Relaxed surfaces of Na16Nb3Ta5Al8O40 (P1)

Miller indices refer to the conventional cell with roughly a = 5.5 Å, b = 13.8 Å, c = 11.4 Å, alpha = 90.0°, beta = 90.0°, gamma = 90.0°. A slab's termination, or an adsorbate's site, needn't be the most stable one. Unless it was free, the lattice is the bulk crystal's, which may come from another functional.

A (001) slab (8 Al, 16 Na, 3 Nb, 40 O and 5 Ta atoms), relaxed in r2SCAN with the first 30 atoms held:
72
Lattice="5.505 0 0 0.0031 13.7947 0 0 0 26.487" pbc="T T F"
Al 2.496 6.892 11.319
O 2.725 1.509 11.467
O 2.698 12.289 11.46
Na 0.033 1.778 11.628
Na 0.167 12.037 11.643
Ta 2.675 3.452 11.836
Ta 2.822 10.348 11.822
Na 5.339 5.146 12.002
Na 5.468 8.67 12.011
O 2.841 5.393 12.193
O 2.81 8.402 12.183
Al 3.036 13.792 12.331
O 4.737 13.782 12.756
O 4.246 3.228 13.133
O 4.24 10.565 13.148
O 1.487 10.565 13.344
O 1.495 3.228 13.354
O 1.984 13.785 13.73
Al 0.283 13.789 14.155
O 0.085 5.393 14.3
O 0.06 8.403 14.31
Na 2.573 5.149 14.494
Na 2.713 8.668 14.479
Nb 5.423 3.452 14.655
Ta 0.067 10.347 14.671
Na 2.921 12.043 14.843
Na 2.775 1.781 14.86
O 5.475 1.508 15.019
O 5.452 12.289 15.029
Al 5.247 6.894 15.175
O 3.779 3.481 7.902
O 1.736 10.407 8.025
O 2.121 13.751 8.075
Al 0.539 13.758 8.535
O 0.207 5.375 8.565
O 5.348 8.446 8.562
Na 2.987 8.655 8.645
Na 2.48 5.139 8.756
O 5.437 1.533 9.028
Nb 5.188 3.539 8.978
Nb 0.29 10.273 9.042
Na 3.038 12.068 9.042
O 5.291 12.234 8.976
Na 2.853 1.693 9.084
Al 5.247 6.877 9.43
O 3.543 6.81 9.882
O 3.925 10.152 10.27
O 1.481 3.624 10.362
O 4.258 3.7 10.548
O 1.138 10.123 10.681
O 0.802 6.915 10.827
O 3.551 6.917 15.659
O 3.889 10.125 15.804
O 1.523 3.693 15.937
O 4.246 3.619 16.138
O 1.184 10.158 16.225
O 0.789 6.809 16.611
Al 2.495 6.876 17.06
Na 0.091 1.703 17.419
Ta 3.03 10.274 17.436
O 2.708 1.541 17.464
Ta 2.448 3.534 17.505
Na 0.279 12.056 17.472
O 2.539 12.23 17.516
Na 5.248 5.148 17.774
O 2.967 5.371 17.914
O 2.59 8.449 17.919
Na 0.229 8.65 17.872
Al 3.296 13.756 17.959
O 4.877 13.75 18.418
O 4.492 10.4 18.459
O 1.022 3.478 18.584

A (100) slab (16 Al, 32 Na, 6 Nb, 80 O and 10 Ta atoms), relaxed in r2SCAN with the first 60 atoms held:
144
Lattice="11.3657 0 0 -0.0017 13.7947 0 0 0 26.1266" pbc="T T F"
Al 0.51 6.904 11.417
Al 6.193 6.901 11.417
Na 3.019 8.649 11.51
Na 8.701 8.648 11.509
O 0.365 1.506 11.62
O 6.048 1.506 11.621
Na 3.029 5.125 11.639
Na 8.717 5.12 11.647
Nb 5.672 10.344 11.594
Nb 11.355 10.344 11.594
O 0.354 12.287 11.649
O 6.036 12.287 11.647
Ta 5.689 3.448 11.741
O 5.328 5.393 11.735
O 11.012 5.392 11.731
Na 2.646 12.017 11.71
Na 8.327 12.017 11.709
Na 2.661 1.758 11.842
Na 8.348 1.756 11.845
Nb 0.008 3.448 11.752
O 5.318 8.403 11.76
O 10.999 8.403 11.761
Al 5.173 0.006 11.958
Al 10.856 0.005 11.96
O 1.908 6.911 12.471
O 7.592 6.91 12.47
O 1.52 3.671 12.975
O 7.2 3.668 12.974
O 1.541 10.121 12.955
O 7.224 10.123 12.955
O 4.362 3.23 13.162
O 10.042 3.229 13.157
O 4.371 10.567 13.171
O 10.055 10.568 13.172
O 4.749 0.01 13.658
O 10.434 0.014 13.66
Al 2.337 6.902 14.172
Al 8.021 6.903 14.171
Na 5.512 8.646 14.249
Na 11.195 8.645 14.248
O 2.479 1.505 14.373
O 8.16 1.504 14.372
Na 5.498 5.126 14.388
Na 11.18 5.116 14.407
Ta 2.854 10.342 14.352
Ta 8.537 10.343 14.352
O 2.485 12.286 14.403
O 8.169 12.287 14.403
Ta 2.841 3.447 14.497
Ta 8.516 3.447 14.498
O 3.201 5.392 14.486
O 8.882 5.391 14.482
O 3.211 8.401 14.517
O 8.895 8.402 14.517
Na 0.194 12.014 14.452
Na 5.878 12.014 14.452
Na 0.178 1.757 14.609
Na 5.862 1.752 14.596
Al 3.35 0.002 14.71
Al 9.034 0.004 14.711
Na 0.802 12.446 7.465
Na 6.486 12.438 7.463
O 1.447 10.16 7.56
O 7.136 10.156 7.559
O 1.56 3.773 7.698
O 7.247 3.767 7.704
O 5.063 13.733 8.298
O 10.744 13.739 8.3
O 3.37 8.436 8.687
O 9.055 8.432 8.694
O 3.47 5.434 8.847
Na 5.616 8.81 8.762
Na 11.3 8.808 8.762
O 2.764 1.548 8.912
O 8.442 1.548 8.924
Na 6.078 1.687 8.94
Na 0.013 4.996 8.897
Na 5.692 5.002 8.882
O 9.15 5.429 8.861
Al 2.649 6.909 8.94
Al 8.332 6.907 8.947
Ta 2.643 10.37 8.896
Ta 8.328 10.368 8.897
O 2.7 12.25 8.859
O 8.384 12.248 8.86
Na 0.399 1.684 8.96
Ta 2.768 3.447 8.99
Ta 8.45 3.445 9.001
Al 3.652 13.773 9.211
Al 9.334 13.771 9.214
O 1.108 6.938 9.71
O 6.787 6.937 9.709
O 4.578 3.328 10.123
O 10.261 3.325 10.126
O 4.393 10.423 10.185
O 10.077 10.424 10.185
O 1.518 9.998 10.323
O 7.201 9.997 10.322
O 1.638 3.724 10.424
O 7.309 3.724 10.433
O 3.731 13.786 10.983
O 9.414 13.785 10.986
O 0.885 6.894 15.127
O 6.57 6.893 15.127
O 4.452 10.625 15.699
O 10.134 10.624 15.7
O 4.354 3.105 15.773
O 10.026 3.106 15.776
O 1.54 3.537 15.899
O 7.219 3.531 15.91
O 1.727 10.207 15.962
O 7.409 10.21 15.961
O 3.948 0.045 16.411
O 9.628 0.04 16.413
Al 0.805 6.882 16.899
Al 6.487 6.871 16.901
Na 3.239 8.556 17.069
Na 8.917 8.559 17.055
Nb 5.602 10.333 17.124
Nb 11.285 10.336 17.124
Al 5.495 0.016 17.172
Al 11.177 0.012 17.168
Ta 5.485 3.473 17.2
Nb 11.159 3.488 17.21
O 5.585 8.437 17.2
O 11.264 8.439 17.203
Na 2.85 11.888 17.196
Na 8.53 11.887 17.199
O 0.638 12.338 17.243
Na 2.757 1.922 17.336
Na 8.454 1.91 17.323
O 5.541 5.355 17.254
O 11.214 5.363 17.251
O 6.319 12.342 17.252
O 0.52 1.542 17.422
O 6.212 1.547 17.42
O 2.216 6.849 17.809
O 7.904 6.853 17.804
O 4.44 10.686 18.426
O 10.126 10.692 18.428
O 4.287 3.263 18.534
O 9.983 3.277 18.543
Na 3.638 5.543 18.634
Na 9.33 5.576 18.65
